Relaxed structures from a DFT study of an adlayer of CH3O on Ir(211)

They can include metastable forms and reference structures, such as a clean host or a free molecule. Learned potentials proposed many of the starting structures, and made any amorphous part.

A slab (C8H24Ir72O8), relaxed in rev-vdW-DF2 with the first 36 atoms held:
112
Lattice="10.5678 0 0 -2.1136 10.3543 0 0 0 27.5" pbc="T T F"
Ir 9.511 0.863 6
Ir 7.397 2.589 6
Ir 5.284 4.314 6
Ir 3.17 6.04 6
Ir 1.057 7.766 6
Ir -1.057 9.492 6
Ir 3.523 0 6.788
Ir 1.409 1.726 6.788
Ir -0.705 3.451 6.788
Ir 7.75 5.177 6.788
Ir 5.636 6.903 6.788
Ir 3.523 8.629 6.788
Ir 5.988 0.863 7.575
Ir 3.875 2.589 7.575
Ir 1.761 4.314 7.575
Ir -0.352 6.04 7.575
Ir 8.102 7.766 7.575
Ir 5.988 9.492 7.575
Ir 0 0 8.363
Ir 8.454 1.726 8.363
Ir 6.341 3.451 8.363
Ir 4.227 5.177 8.363
Ir 2.114 6.903 8.363
Ir 0 8.629 8.363
Ir 2.466 0.863 9.151
Ir 0.352 2.589 9.151
Ir 8.806 4.314 9.151
Ir 6.693 6.04 9.151
Ir 4.579 7.766 9.151
Ir 2.466 9.492 9.151
Ir 7.045 0 9.938
Ir 4.932 1.726 9.938
Ir 2.818 3.451 9.938
Ir 0.705 5.177 9.938
Ir -1.409 6.903 9.938
Ir 7.045 8.629 9.938
Ir 9.494 0.848 10.708
Ir 7.38 2.569 10.695
Ir 5.27 4.297 10.706
Ir 3.155 6.019 10.695
Ir 1.046 7.746 10.708
Ir -1.076 9.469 10.688
Ir 1.398 1.712 11.443
Ir 1.397 10.341 11.443
Ir 9.829 3.448 11.492
Ir 7.757 5.154 11.486
Ir 5.612 6.905 11.485
Ir 3.526 8.594 11.491
Ir 5.999 0.872 12.279
Ir 1.769 4.327 12.279
Ir 8.111 7.776 12.291
Ir 3.89 2.608 12.361
Ir -0.342 6.051 12.38
Ir 5.997 9.504 12.381
Ir 0.026 0.02 13.093
Ir 8.457 1.738 13.081
Ir 6.355 3.471 13.077
Ir 4.243 5.195 13.077
Ir 2.125 6.909 13.08
Ir 0.014 8.659 13.092
Ir 0.36 2.541 13.73
Ir 6.672 6.014 13.747
Ir 2.417 9.489 13.729
Ir 2.436 0.827 13.76
Ir 8.79 4.288 13.859
Ir 4.558 7.744 13.859
Ir 6.938 0.083 14.587
Ir 4.933 1.653 14.602
Ir 2.746 3.437 14.604
Ir 0.81 5.092 14.586
Ir 9.104 6.99 14.591
Ir 7.141 8.59 14.591
O 8.684 3.997 15.832
O 4.29 7.576 15.832
H 9.497 1.279 15.938
O 4.402 3.233 15.851
H 1.466 7.857 15.929
O -0.035 6.387 15.953
O 6.258 9.862 15.956
H 7.21 2.585 16.244
H 6.649 4.271 16.216
H 4.995 5.645 16.207
O 5.85 0.725 16.282
O 1.655 4.162 16.283
H 3.228 5.836 16.254
O 8.213 7.901 16.263
C 7.504 3.622 16.486
C 4.181 6.342 16.486
C 9.167 0.49 16.632
C 0.769 7.365 16.627
H 0.668 2.355 16.682
H 2.079 9.88 16.744
H 6.951 6.322 16.826
C 0.842 3.345 17.133
H 0.093 8.114 17.071
C 3.081 10.127 17.131
H 7.93 10.336 17.065
C 4.179 2.956 17.237
H 3.684 9.207 17.175
H -0.128 3.843 17.283
C 7.571 7.113 17.268
H 8.545 0.93 17.428
H 3.489 2.108 17.381
H 1.336 6.843 17.414
H 7.683 3.698 17.578
H 4.23 6.532 17.579
H 5.15 2.721 17.697
H 3.751 3.859 17.698
H 8.353 6.658 17.898
H 6.937 7.781 17.874
H 5.104 0.225 18.133
H 1.37 3.228 18.094

A slab (C8H24Ir72O8), relaxed in rev-vdW-DF2 with the first 36 atoms held:
112
Lattice="10.5678 0 0 -2.1136 10.3543 0 0 0 27.5" pbc="T T F"
Ir 9.511 0.863 6
Ir 7.397 2.589 6
Ir 5.284 4.314 6
Ir 3.17 6.04 6
Ir 1.057 7.766 6
Ir -1.057 9.492 6
Ir 3.523 0 6.788
Ir 1.409 1.726 6.788
Ir -0.705 3.451 6.788
Ir 7.75 5.177 6.788
Ir 5.636 6.903 6.788
Ir 3.523 8.629 6.788
Ir 5.988 0.863 7.575
Ir 3.875 2.589 7.575
Ir 1.761 4.314 7.575
Ir -0.352 6.04 7.575
Ir 8.102 7.766 7.575
Ir 5.988 9.492 7.575
Ir 0 0 8.363
Ir 8.454 1.726 8.363
Ir 6.341 3.451 8.363
Ir 4.227 5.177 8.363
Ir 2.114 6.903 8.363
Ir 0 8.629 8.363
Ir 2.466 0.863 9.151
Ir 0.352 2.589 9.151
Ir 8.806 4.314 9.151
Ir 6.693 6.04 9.151
Ir 4.579 7.766 9.151
Ir 2.466 9.492 9.151
Ir 7.045 0 9.938
Ir 4.932 1.726 9.938
Ir 2.818 3.451 9.938
Ir 0.705 5.177 9.938
Ir -1.409 6.903 9.938
Ir 7.045 8.629 9.938
Ir 9.498 0.844 10.704
Ir 7.378 2.568 10.69
Ir 5.266 4.301 10.705
Ir 3.15 6.022 10.7
Ir 1.043 7.749 10.71
Ir -1.071 9.469 10.696
Ir 9.847 3.437 11.443
Ir 7.739 5.165 11.445
Ir 3.499 0 11.484
Ir 1.413 1.698 11.474
Ir 5.606 6.91 11.491
Ir 3.523 8.599 11.495
Ir 5.998 0.868 12.282
Ir 1.766 4.332 12.283
Ir 8.12 7.774 12.295
Ir 3.887 2.599 12.365
Ir -0.333 6.062 12.378
Ir 6.005 9.501 12.374
Ir 0.011 0.02 13.079
Ir 8.461 1.754 13.086
Ir 6.364 3.47 13.086
Ir 4.245 5.195 13.074
Ir 2.122 6.916 13.104
Ir 0.015 8.646 13.1
Ir 0.309 2.57 13.719
Ir 6.678 5.991 13.738
Ir 2.434 9.487 13.749
Ir 2.435 0.853 13.842
Ir 8.771 4.283 13.752
Ir 4.559 7.75 13.857
Ir 6.989 0.102 14.582
Ir 4.993 1.666 14.612
Ir 2.737 3.506 14.584
Ir 0.722 5.076 14.598
Ir 9.088 6.902 14.605
Ir 7.157 8.562 14.584
O 2.044 0.79 15.816
O 4.385 3.235 15.822
O 4.322 7.601 15.834
H 9.841 1.053 15.886
O 6.307 9.864 15.94
H 3.024 6.003 16.139
O -0.275 6.086 16.103
H 4.751 5.599 16.247
H -0.767 9.226 16.208
O 6.029 0.859 16.288
O 1.638 4.15 16.275
O 8.048 7.703 16.277
H 1 9.445 16.326
C 4.006 6.387 16.462
H 1.255 7.463 16.509
C 0.026 9.934 16.509
C 9.22 0.495 16.605
H 6.886 5.98 16.592
H 0.843 2.28 16.779
H 3.082 9.341 16.768
C 0.498 6.857 17.026
H 8.54 1.189 17.126
C 0.825 3.324 17.123
H -0.206 3.714 17.132
C 7.305 6.84 17.141
C 4.17 2.986 17.217
C 3.462 10.253 17.25
H 7.752 10.324 17.327
H 3.479 2.142 17.37
H 3.976 6.572 17.556
H 6.484 7.423 17.589
H -0.189 7.505 17.592
H -0.071 10.142 17.596
H 5.149 2.77 17.67
H 3.742 3.898 17.661
H 1 6.154 17.709
H 4.8 0.361 17.879
H 7.988 6.475 17.926
H 4.329 9.977 17.873
H 1.245 3.384 18.143

A slab (C9H27Ir72O9), relaxed in rev-vdW-DF2 with the first 36 atoms held:
117
Lattice="10.5678 0 0 -2.1136 10.3543 0 0 0 27.5" pbc="T T F"
Ir 9.511 0.863 6
Ir 7.397 2.589 6
Ir 5.284 4.314 6
Ir 3.17 6.04 6
Ir 1.057 7.766 6
Ir -1.057 9.492 6
Ir 3.523 0 6.788
Ir 1.409 1.726 6.788
Ir -0.705 3.451 6.788
Ir 7.75 5.177 6.788
Ir 5.636 6.903 6.788
Ir 3.523 8.629 6.788
Ir 5.988 0.863 7.575
Ir 3.875 2.589 7.575
Ir 1.761 4.314 7.575
Ir -0.352 6.04 7.575
Ir 8.102 7.766 7.575
Ir 5.988 9.492 7.575
Ir 0 0 8.363
Ir 8.454 1.726 8.363
Ir 6.341 3.451 8.363
Ir 4.227 5.177 8.363
Ir 2.114 6.903 8.363
Ir 0 8.629 8.363
Ir 2.466 0.863 9.151
Ir 0.352 2.589 9.151
Ir 8.806 4.314 9.151
Ir 6.693 6.04 9.151
Ir 4.579 7.766 9.151
Ir 2.466 9.492 9.151
Ir 7.045 0 9.938
Ir 4.932 1.726 9.938
Ir 2.818 3.451 9.938
Ir 0.705 5.177 9.938
Ir -1.409 6.903 9.938
Ir 7.045 8.629 9.938
Ir 9.498 0.849 10.704
Ir 7.38 2.567 10.694
Ir 5.273 4.298 10.704
Ir 3.154 6.02 10.69
Ir 1.046 7.753 10.704
Ir -1.073 9.472 10.69
Ir 1.414 1.704 11.48
Ir 9.834 3.451 11.486
Ir 7.755 5.148 11.486
Ir 5.614 6.903 11.48
Ir 3.525 8.6 11.485
Ir 1.381 10.351 11.485
Ir 5.995 0.871 12.271
Ir 1.768 4.328 12.278
Ir 8.114 7.776 12.278
Ir 3.888 2.605 12.367
Ir -0.335 6.062 12.368
Ir 6.002 9.508 12.367
Ir 0.012 0.016 13.07
Ir 8.464 1.74 13.073
Ir 6.353 3.464 13.072
Ir 4.24 5.192 13.07
Ir 2.13 6.917 13.08
Ir 0.01 8.648 13.08
Ir 0.341 2.563 13.729
Ir 6.67 6.024 13.729
Ir 2.452 9.475 13.731
Ir 8.783 4.286 13.844
Ir 2.436 0.83 13.853
Ir 4.552 7.73 13.853
Ir 6.966 0.054 14.598
Ir 5.001 1.659 14.598
Ir 2.736 3.489 14.601
Ir 0.8 5.13 14.583
Ir 9.094 6.988 14.584
Ir 7.098 8.556 14.602
O 4.37 3.194 15.849
O 8.639 4.113 15.821
O 6.482 10.098 15.849
O 2.298 0.617 15.851
O 4.366 7.554 15.851
O -0.048 6.412 15.959
H 1.283 8.037 15.963
H 0.237 0.678 16.199
H 8.169 2.118 16.177
H 6.784 3.239 16.173
H 4.852 5.549 16.198
H 3.117 5.926 16.188
H -1.152 9.411 16.182
O 5.85 0.693 16.28
O 1.63 4.198 16.279
O 8.017 7.617 16.28
C 7.85 3.141 16.45
C 1.144 0.106 16.467
H 0.151 2.721 16.494
H 6.869 5.871 16.503
C 4.107 6.32 16.468
C 0.742 7.377 16.661
H 3.302 9.09 16.877
H 1.904 10.231 16.875
C 0.756 3.417 17.096
C 7.43 6.606 17.101
C 2.979 10.122 17.089
C 4.136 2.917 17.237
C 6.257 9.815 17.238
H 1.458 6.829 17.293
H 0.064 7.971 17.293
H 3.453 2.064 17.361
H 5.557 8.975 17.361
H 7.955 3.275 17.546
H 1.292 0.158 17.566
H 0.076 4.108 17.62
H 8.245 6.082 17.625
H 4.133 6.477 17.567
H 7.959 0.368 17.704
H 5.108 2.695 17.704
H 3.699 3.82 17.689
H 7.229 9.566 17.69
H 1.364 2.854 17.822
H 6.758 7.09 17.827
H 5.296 0.018 18.145

A slab (C9H27Ir72O9), relaxed in rev-vdW-DF2 with the first 36 atoms held:
117
Lattice="10.5678 0 0 -2.1136 10.3543 0 0 0 27.5" pbc="T T F"
Ir 9.511 0.863 6
Ir 7.397 2.589 6
Ir 5.284 4.314 6
Ir 3.17 6.04 6
Ir 1.057 7.766 6
Ir -1.057 9.492 6
Ir 3.523 0 6.788
Ir 1.409 1.726 6.788
Ir -0.705 3.451 6.788
Ir 7.75 5.177 6.788
Ir 5.636 6.903 6.788
Ir 3.523 8.629 6.788
Ir 5.988 0.863 7.575
Ir 3.875 2.589 7.575
Ir 1.761 4.314 7.575
Ir -0.352 6.04 7.575
Ir 8.102 7.766 7.575
Ir 5.988 9.492 7.575
Ir 0 0 8.363
Ir 8.454 1.726 8.363
Ir 6.341 3.451 8.363
Ir 4.227 5.177 8.363
Ir 2.114 6.903 8.363
Ir 0 8.629 8.363
Ir 2.466 0.863 9.151
Ir 0.352 2.589 9.151
Ir 8.806 4.314 9.151
Ir 6.693 6.04 9.151
Ir 4.579 7.766 9.151
Ir 2.466 9.492 9.151
Ir 7.045 0 9.938
Ir 4.932 1.726 9.938
Ir 2.818 3.451 9.938
Ir 0.705 5.177 9.938
Ir -1.409 6.903 9.938
Ir 7.045 8.629 9.938
Ir 9.497 0.85 10.7
Ir 7.38 2.57 10.691
Ir 5.271 4.302 10.704
Ir 3.152 6.022 10.697
Ir 1.046 7.751 10.709
Ir -1.072 9.47 10.691
Ir 3.497 -0.001 11.483
Ir 1.408 1.702 11.467
Ir 9.831 3.45 11.481
Ir 7.754 5.155 11.481
Ir 5.609 6.907 11.486
Ir 3.523 8.596 11.493
Ir 5.998 0.867 12.281
Ir 1.769 4.329 12.277
Ir 8.115 7.775 12.294
Ir 3.89 2.597 12.362
Ir -0.346 6.054 12.384
Ir 6.001 9.503 12.37
Ir 0.013 0.018 13.067
Ir 8.459 1.741 13.068
Ir 6.35 3.468 13.069
Ir 4.244 5.196 13.073
Ir 2.122 6.914 13.093
Ir 0.015 8.647 13.09
Ir 0.333 2.56 13.716
Ir 6.67 6.013 13.745
Ir 2.432 9.482 13.743
Ir 2.433 0.849 13.834
Ir 8.777 4.285 13.85
Ir 4.559 7.745 13.854
Ir 6.984 0.094 14.584
Ir 4.978 1.645 14.608
Ir 2.748 3.497 14.587
Ir 0.78 5.09 14.587
Ir 9.098 6.971 14.606
Ir 7.151 8.599 14.588
O 1.993 0.839 15.798
O 4.372 3.199 15.842
O 8.652 3.936 15.81
O 4.32 7.588 15.83
H 9.705 1.209 15.875
O -0.163 6.209 16.029
O 6.31 9.896 15.951
H 6.634 4.366 16.145
H 4.886 5.617 16.236
H 3.138 5.914 16.195
O 5.977 0.771 16.292
H 7.095 2.659 16.317
O 1.658 4.172 16.272
O 8.142 7.847 16.275
H -0.722 9.263 16.261
H 1.39 7.576 16.369
H 1.031 9.575 16.378
C 7.446 3.691 16.478
C 4.104 6.363 16.476
C 0.033 10.017 16.538
C 9.224 0.535 16.604
H 6.779 6.34 16.793
H 3.05 9.249 16.789
H 0.938 2.313 16.897
C 0.655 6.969 16.919
H -0.196 3.702 17.087
H 9.993 0.013 17.193
C 4.137 2.935 17.231
C 0.853 3.377 17.162
H 8.563 1.118 17.265
C 7.445 7.078 17.256
C 3.447 10.16 17.26
H 3.422 2.109 17.365
H 0.001 7.612 17.527
H 7.62 3.847 17.563
H 1.185 6.256 17.569
H 4.109 6.553 17.57
H -0.08 10.259 17.616
H 5.103 2.682 17.693
H 3.733 3.852 17.684
H 4.338 9.878 17.847
H 4.811 0.266 17.922
H 8.191 6.56 17.881
H 6.85 7.773 17.871
H 1.238 3.543 18.183

A slab (C9H27Ir72O9), relaxed in rev-vdW-DF2 with the first 36 atoms held:
117
Lattice="10.5678 0 0 -2.1136 10.3543 0 0 0 27.5" pbc="T T F"
Ir 9.511 0.863 6
Ir 7.397 2.589 6
Ir 5.284 4.314 6
Ir 3.17 6.04 6
Ir 1.057 7.766 6
Ir -1.057 9.492 6
Ir 3.523 0 6.788
Ir 1.409 1.726 6.788
Ir -0.705 3.451 6.788
Ir 7.75 5.177 6.788
Ir 5.636 6.903 6.788
Ir 3.523 8.629 6.788
Ir 5.988 0.863 7.575
Ir 3.875 2.589 7.575
Ir 1.761 4.314 7.575
Ir -0.352 6.04 7.575
Ir 8.102 7.766 7.575
Ir 5.988 9.492 7.575
Ir 0 0 8.363
Ir 8.454 1.726 8.363
Ir 6.341 3.451 8.363
Ir 4.227 5.177 8.363
Ir 2.114 6.903 8.363
Ir 0 8.629 8.363
Ir 2.466 0.863 9.151
Ir 0.352 2.589 9.151
Ir 8.806 4.314 9.151
Ir 6.693 6.04 9.151
Ir 4.579 7.766 9.151
Ir 2.466 9.492 9.151
Ir 7.045 0 9.938
Ir 4.932 1.726 9.938
Ir 2.818 3.451 9.938
Ir 0.705 5.177 9.938
Ir -1.409 6.903 9.938
Ir 7.045 8.629 9.938
Ir 9.501 0.845 10.696
Ir 7.38 2.571 10.687
Ir 5.271 4.304 10.7
Ir 3.152 6.021 10.699
Ir 1.046 7.749 10.711
Ir -1.069 9.467 10.692
Ir 1.414 1.7 11.468
Ir 9.842 3.442 11.462
Ir 7.755 5.152 11.484
Ir 5.61 6.905 11.491
Ir 3.524 8.594 11.496
Ir 1.385 10.351 11.483
Ir 5.996 0.868 12.278
Ir 1.765 4.333 12.281
Ir 8.117 7.772 12.298
Ir 3.889 2.599 12.361
Ir -0.358 6.041 12.397
Ir 6.003 9.499 12.368
Ir 8.466 1.734 13.04
Ir 0.019 0.019 13.068
Ir 6.348 3.469 13.059
Ir 4.241 5.199 13.074
Ir 2.119 6.915 13.098
Ir 0.015 8.639 13.093
Ir 0.337 2.556 13.71
Ir 2.438 9.487 13.75
Ir 2.442 0.848 13.839
Ir 8.768 4.277 13.839
Ir 6.664 6.006 13.751
Ir 4.559 7.755 13.857
Ir 6.998 0.124 14.58
Ir 4.996 1.676 14.612
Ir 2.746 3.498 14.584
Ir 0.755 5.08 14.603
Ir 9.077 6.925 14.621
Ir 7.168 8.599 14.582
O 8.553 3.49 15.672
O 2.088 0.746 15.815
H 9.839 1.137 15.829
O 4.391 3.244 15.833
O 4.293 7.62 15.833
O 6.335 9.918 15.926
O -0.263 6.093 16.09
H 6.765 4.418 16.215
H 3.082 5.962 16.179
H -0.589 9.147 16.205
H 1.169 9.457 16.241
O 6.055 0.89 16.285
O 1.651 4.132 16.273
H 4.828 5.645 16.259
O 8.118 7.894 16.29
C 4.049 6.4 16.48
C 0.176 9.89 16.482
C 9.279 0.541 16.567
H 1.277 7.445 16.553
C 7.705 4.024 16.65
H -0.216 3.405 16.871
H 6.676 6.512 16.942
H 3.25 9.336 16.852
H 1.146 2.236 16.983
C 0.508 6.831 17.043
C 0.851 3.288 17.121
H 9.984 0.004 17.221
H 8.626 1.206 17.152
C 4.16 2.987 17.224
H 8.206 4.831 17.214
C 7.3 7.332 17.316
C 3.538 10.303 17.289
H 3.472 2.139 17.365
H 7.439 3.209 17.354
H 4.03 6.595 17.573
H -0.176 7.469 17.622
H 0.124 10.073 17.576
H 5.132 2.773 17.69
H 3.72 3.894 17.666
H 0.996 6.104 17.709
H 6.643 8.13 17.702
H 4.823 0.378 17.872
H 4.405 10.141 17.951
H 7.959 6.969 18.122
H 1.037 3.604 18.163

A slab (C9H27Ir72O9), relaxed in rev-vdW-DF2 with the first 36 atoms held:
117
Lattice="10.5678 0 0 -2.1136 10.3543 0 0 0 27.5" pbc="T T F"
Ir 9.511 0.863 6
Ir 7.397 2.589 6
Ir 5.284 4.314 6
Ir 3.17 6.04 6
Ir 1.057 7.766 6
Ir -1.057 9.492 6
Ir 3.523 0 6.788
Ir 1.409 1.726 6.788
Ir -0.705 3.451 6.788
Ir 7.75 5.177 6.788
Ir 5.636 6.903 6.788
Ir 3.523 8.629 6.788
Ir 5.988 0.863 7.575
Ir 3.875 2.589 7.575
Ir 1.761 4.314 7.575
Ir -0.352 6.04 7.575
Ir 8.102 7.766 7.575
Ir 5.988 9.492 7.575
Ir 0 0 8.363
Ir 8.454 1.726 8.363
Ir 6.341 3.451 8.363
Ir 4.227 5.177 8.363
Ir 2.114 6.903 8.363
Ir 0 8.629 8.363
Ir 2.466 0.863 9.151
Ir 0.352 2.589 9.151
Ir 8.806 4.314 9.151
Ir 6.693 6.04 9.151
Ir 4.579 7.766 9.151
Ir 2.466 9.492 9.151
Ir 7.045 0 9.938
Ir 4.932 1.726 9.938
Ir 2.818 3.451 9.938
Ir 0.705 5.177 9.938
Ir -1.409 6.903 9.938
Ir 7.045 8.629 9.938
Ir 9.496 0.849 10.705
Ir 7.379 2.57 10.692
Ir 5.272 4.303 10.701
Ir 3.153 6.024 10.692
Ir 1.04 7.754 10.704
Ir -1.077 9.471 10.693
Ir 3.492 0.005 11.483
Ir 1.404 1.702 11.467
Ir 9.828 3.45 11.484
Ir 7.75 5.157 11.488
Ir 5.605 6.91 11.491
Ir 3.512 8.609 11.469
Ir 6.001 0.866 12.282
Ir 1.771 4.326 12.271
Ir 8.113 7.774 12.3
Ir 3.892 2.599 12.36
Ir -0.349 6.053 12.376
Ir 5.991 9.485 12.392
Ir 0.005 0.017 13.076
Ir 8.458 1.74 13.073
Ir 6.354 3.467 13.07
Ir 4.244 5.198 13.066
Ir 2.111 6.917 13.058
Ir 0.014 8.653 13.091
Ir 0.335 2.565 13.721
Ir 2.428 9.489 13.733
Ir 2.43 0.854 13.835
Ir 6.661 6.011 13.755
Ir 4.549 7.738 13.846
Ir 8.785 4.291 13.854
Ir 6.971 0.08 14.595
Ir 4.975 1.655 14.607
Ir 2.774 3.515 14.588
Ir 0.799 5.097 14.577
Ir 9.115 6.989 14.6
Ir 7.124 8.563 14.605
O 3.756 7.401 15.663
O 1.974 0.897 15.797
O 4.413 3.246 15.827
O 8.677 3.962 15.819
H 9.711 1.129 15.921
O -0.102 6.257 16.003
O 6.273 9.848 15.984
H 6.657 4.362 16.182
H 1.479 7.617 16.228
O 5.963 0.778 16.297
H 7.127 2.651 16.263
O 1.718 4.242 16.265
O 8.224 7.846 16.286
H -0.756 9.344 16.335
H 5.022 5.908 16.372
H 1.001 9.64 16.424
C 7.475 3.675 16.477
C 9.192 0.48 16.645
C 0.011 10.097 16.576
C 4.489 6.821 16.706
C 0.77 7.033 16.831
H 3.055 9.248 16.792
H 0.91 2.409 16.879
H 7.089 6.236 17.014
H 5.222 7.529 17.13
C 4.185 2.998 17.22
C 0.914 3.469 17.176
H -0.114 3.864 17.168
H 8.527 1.089 17.278
C 3.425 10.171 17.265
H 7.817 10.303 17.265
H 3.454 2.188 17.369
C 7.793 7.004 17.354
H 1.335 6.327 17.459
H 3.775 6.532 17.505
H 0.153 7.686 17.465
H 2.024 0.026 17.647
H 7.652 3.773 17.569
H 5.149 2.726 17.676
H 3.805 3.929 17.667
H 8.679 6.508 17.782
H 4.761 0.267 17.901
H 4.303 9.919 17.885
H 7.318 7.64 18.12
H 1.361 3.577 18.18

A slab (C10H30Ir72O10), relaxed in rev-vdW-DF2 with the first 36 atoms held:
122
Lattice="10.5678 0 0 -2.1136 10.3543 0 0 0 27.5" pbc="T T F"
Ir 9.511 0.863 6
Ir 7.397 2.589 6
Ir 5.284 4.314 6
Ir 3.17 6.04 6
Ir 1.057 7.766 6
Ir -1.057 9.492 6
Ir 3.523 0 6.788
Ir 1.409 1.726 6.788
Ir -0.705 3.451 6.788
Ir 7.75 5.177 6.788
Ir 5.636 6.903 6.788
Ir 3.523 8.629 6.788
Ir 5.988 0.863 7.575
Ir 3.875 2.589 7.575
Ir 1.761 4.314 7.575
Ir -0.352 6.04 7.575
Ir 8.102 7.766 7.575
Ir 5.988 9.492 7.575
Ir 0 0 8.363
Ir 8.454 1.726 8.363
Ir 6.341 3.451 8.363
Ir 4.227 5.177 8.363
Ir 2.114 6.903 8.363
Ir 0 8.629 8.363
Ir 2.466 0.863 9.151
Ir 0.352 2.589 9.151
Ir 8.806 4.314 9.151
Ir 6.693 6.04 9.151
Ir 4.579 7.766 9.151
Ir 2.466 9.492 9.151
Ir 7.045 0 9.938
Ir 4.932 1.726 9.938
Ir 2.818 3.451 9.938
Ir 0.705 5.177 9.938
Ir -1.409 6.903 9.938
Ir 7.045 8.629 9.938
Ir 9.496 0.847 10.702
Ir 7.379 2.569 10.689
Ir 5.275 4.3 10.709
Ir 3.164 6.02 10.682
Ir 1.048 7.752 10.695
Ir -1.07 9.477 10.684
Ir 1.405 1.701 11.474
Ir 9.832 3.452 11.482
Ir 7.74 5.164 11.528
Ir 5.635 6.885 11.536
Ir 3.537 8.594 11.48
Ir 1.385 10.344 11.471
Ir 5.993 0.867 12.27
Ir 1.774 4.328 12.271
Ir -0.344 6.066 12.336
Ir 8.092 7.758 12.298
Ir 3.879 2.592 12.368
Ir 6.006 9.499 12.375
Ir 0.009 0.006 13.064
Ir 8.47 1.732 13.065
Ir 6.359 3.443 13.05
Ir 4.22 5.176 13.052
Ir 2.12 6.912 13.058
Ir 0.004 8.646 13.057
Ir 0.358 2.569 13.715
Ir 2.45 9.476 13.718
Ir 2.431 0.826 13.847
Ir 8.817 4.27 13.837
Ir 4.537 7.734 13.849
Ir 6.686 6.005 13.85
Ir 6.948 0.054 14.593
Ir 4.984 1.663 14.599
Ir 2.751 3.495 14.609
Ir 0.795 5.175 14.566
Ir -1.397 7.014 14.586
Ir 7.143 8.632 14.632
O 6.228 5.207 15.613
H 1.689 8.009 15.714
O 2.21 0.553 15.838
O 8.857 4.032 15.809
O 4.273 7.557 15.832
O 4.345 3.164 15.879
O 0.114 6.635 15.938
O 6.425 10.138 15.884
H 2.671 6.244 16.027
H 0.498 1.738 16.115
H -1.874 10.335 16.148
H 8.699 1.991 16.159
H 7.16 2.903 16.233
O 1.3 3.939 16.16
H 4.276 5.514 16.194
O 8.065 7.6 16.234
O 5.82 0.699 16.276
C 0.958 0.771 16.427
C 3.691 6.42 16.413
C 0.853 7.776 16.395
H 0.206 8.662 16.419
C 8.241 2.949 16.458
C 6.549 5.519 16.938
H 3.29 9.117 16.925
H 1.873 10.238 16.868
H 7.63 5.446 17.128
C 2.945 10.147 17.098
H 6.184 6.518 17.233
C 4.106 2.857 17.255
C 6.144 9.887 17.267
H 3.342 2.071 17.365
H 1.241 7.551 17.404
H 5.629 8.923 17.402
H 1.087 0.797 17.531
C 1.189 4.332 17.518
H 3.646 6.586 17.509
C 8.553 7.833 17.547
H 7.626 0.352 17.637
H 8.374 3.091 17.55
H 6.039 4.767 17.571
H 5.057 2.521 17.696
H 0.156 4.683 17.679
H -1.522 8.809 17.654
H 3.781 3.781 17.754
H 1.892 5.136 17.791
H -1.297 7.035 17.791
H 7.097 9.902 17.812
H 5.236 0.075 18.152
H 1.376 3.451 18.153
H 7.706 7.769 18.248

A slab (C10H30Ir72O10), relaxed in rev-vdW-DF2 with the first 36 atoms held:
122
Lattice="10.5678 0 0 -2.1136 10.3543 0 0 0 27.5" pbc="T T F"
Ir 9.511 0.863 6
Ir 7.397 2.589 6
Ir 5.284 4.314 6
Ir 3.17 6.04 6
Ir 1.057 7.766 6
Ir -1.057 9.492 6
Ir 3.523 0 6.788
Ir 1.409 1.726 6.788
Ir -0.705 3.451 6.788
Ir 7.75 5.177 6.788
Ir 5.636 6.903 6.788
Ir 3.523 8.629 6.788
Ir 5.988 0.863 7.575
Ir 3.875 2.589 7.575
Ir 1.761 4.314 7.575
Ir -0.352 6.04 7.575
Ir 8.102 7.766 7.575
Ir 5.988 9.492 7.575
Ir 0 0 8.363
Ir 8.454 1.726 8.363
Ir 6.341 3.451 8.363
Ir 4.227 5.177 8.363
Ir 2.114 6.903 8.363
Ir 0 8.629 8.363
Ir 2.466 0.863 9.151
Ir 0.352 2.589 9.151
Ir 8.806 4.314 9.151
Ir 6.693 6.04 9.151
Ir 4.579 7.766 9.151
Ir 2.466 9.492 9.151
Ir 7.045 0 9.938
Ir 4.932 1.726 9.938
Ir 2.818 3.451 9.938
Ir 0.705 5.177 9.938
Ir -1.409 6.903 9.938
Ir 7.045 8.629 9.938
Ir 9.492 0.857 10.722
Ir 7.381 2.567 10.713
Ir 5.276 4.298 10.692
Ir 3.152 6.019 10.683
Ir 1.032 7.754 10.705
Ir -1.075 9.472 10.688
Ir 3.493 0 11.497
Ir 1.414 1.692 11.485
Ir 9.838 3.459 11.482
Ir 7.752 5.163 11.485
Ir 5.605 6.895 11.479
Ir 3.5 8.606 11.459
Ir 5.999 0.873 12.307
Ir 1.777 4.32 12.265
Ir 8.111 7.776 12.313
Ir 5.953 9.508 12.309
Ir 3.895 2.588 12.355
Ir -0.355 6.067 12.378
Ir 4.236 5.168 13.038
Ir 2.111 6.908 13.029
Ir 0.003 -0.001 13.073
Ir 8.517 1.801 13.092
Ir 6.347 3.481 13.074
Ir -0.018 8.634 13.097
Ir 0.392 2.592 13.738
Ir 6.662 6.032 13.743
Ir 2.439 9.467 13.735
Ir 4.519 7.716 13.829
Ir 2.422 0.804 13.865
Ir 8.8 4.369 13.86
Ir 6.988 8.61 14.501
Ir 4.959 1.652 14.601
Ir 2.809 3.491 14.599
Ir 0.858 5.13 14.558
Ir 9.058 7.052 14.672
Ir 4.816 10.204 14.695
O 8.188 1.514 15.133
H 10.073 2.147 15.693
O 3.926 7.271 15.691
O 8.69 4.103 15.833
H 1.284 8.217 15.83
H 9.758 0.397 15.892
O 2.285 0.727 15.903
O 4.428 3.197 15.878
O 0.099 6.495 15.865
C 9.298 1.391 15.982
H 4.699 5.384 16.085
H 6.858 3.182 16.154
O 5.87 9.103 16.179
H -1.108 9.431 16.154
O 5.831 0.677 16.287
O 1.801 4.348 16.267
H 6.878 4.961 16.384
O 8.066 7.126 16.436
C 7.463 4.032 16.51
C 4.667 6.403 16.51
C 1.028 7.376 16.498
H 1.945 6.813 16.713
H 5.704 6.753 16.663
C -0.611 10.245 16.715
H 3.321 9.084 16.941
H 1.907 10.198 16.87
H 8.996 1.616 17.019
H -0.038 3.875 17.133
C 2.973 10.116 17.112
H 0.727 0.475 17.247
H 1.208 2.573 17.192
C 4.22 2.936 17.272
C 1.034 3.657 17.264
H 3.495 2.122 17.422
H 0.573 7.744 17.428
H 4.158 6.358 17.496
C 6.167 9.398 17.534
H 0.026 9.79 17.498
H 7.68 3.898 17.59
H 5.192 2.661 17.709
H 3.851 3.864 17.733
H 9.291 5.971 17.68
C 8.61 6.838 17.703
H 7.253 9.479 17.694
H 5.68 10.337 17.838
H -1.416 7.706 18.127
H 5.256 0.051 18.165
H 5.775 8.573 18.154
H 1.372 4.018 18.251
H 7.765 6.606 18.377
